Relaxed structures: Fm-3m ZrC(100) on Fm-3m CdO(100)

1 cell of ZrC(100) on 1 of CdO(100), with [01-1] along [011]; the film is strained by +0.0% and +0.0% in the plane and +0.2% along its normal. The learned potential PET-MAD placed the film on the substrate, for up to three pairs of terminations. DFT then relaxed up to 6 Å on each side of the interface, with the rest of the substrate held and the rest of the film rigid, and the same atoms of each slab alone.

The interface (5 C, 10 Cd, 10 O and 5 Zr atoms), relaxed in r2SCAN+rVV10:
30
Lattice="3.3274 0 0 0 3.3274 0 0 0 46.08" pbc="T T F"
O 0 3.326 6.645
Cd 1.665 1.662 6.652
O 1.66 1.662 8.988
Cd 3.325 3.325 8.976
O 0 0 11.316
Cd 1.664 1.664 11.316
Cd 0 0 13.669
O 1.664 1.664 13.669
O 0 0 16.022
Cd 1.664 1.664 16.022
Cd 0 0 18.375
O 1.664 1.664 18.375
O 0 0 20.727
Cd 1.664 1.664 20.727
Cd 0 0 23.08
O 1.664 1.664 23.08
O 0 0 25.446
Cd 1.664 1.664 25.399
Cd 0.001 0 27.739
O 1.664 1.664 27.774
Zr 1.665 1.665 30.04
C 0.001 0.001 30.11
Zr 0.001 0.001 32.414
C 1.665 1.664 32.407
C 0.001 0.001 34.771
Zr 1.665 1.665 34.771
Zr 0 0.002 37.091
C 1.662 1.663 37.128
Zr 1.662 1.664 39.383
C 3.327 3.325 39.459

The strained slab of Fm-3m ZrC(100) alone (5 C and 5 Zr atoms), relaxed in r2SCAN+rVV10:
10
Lattice="3.3274 0 0 0 3.3274 0 0 0 22.4" pbc="T T F"
C 0.003 3.326 6.524
Zr 1.667 1.664 6.576
C 1.667 1.664 8.834
Zr 0.003 0 8.858
C 0.003 0 11.201
Zr 1.667 1.664 11.201
Zr 0.002 0.001 13.521
C 1.664 1.662 13.559
Zr 1.664 1.663 15.814
C 0.002 3.324 15.889
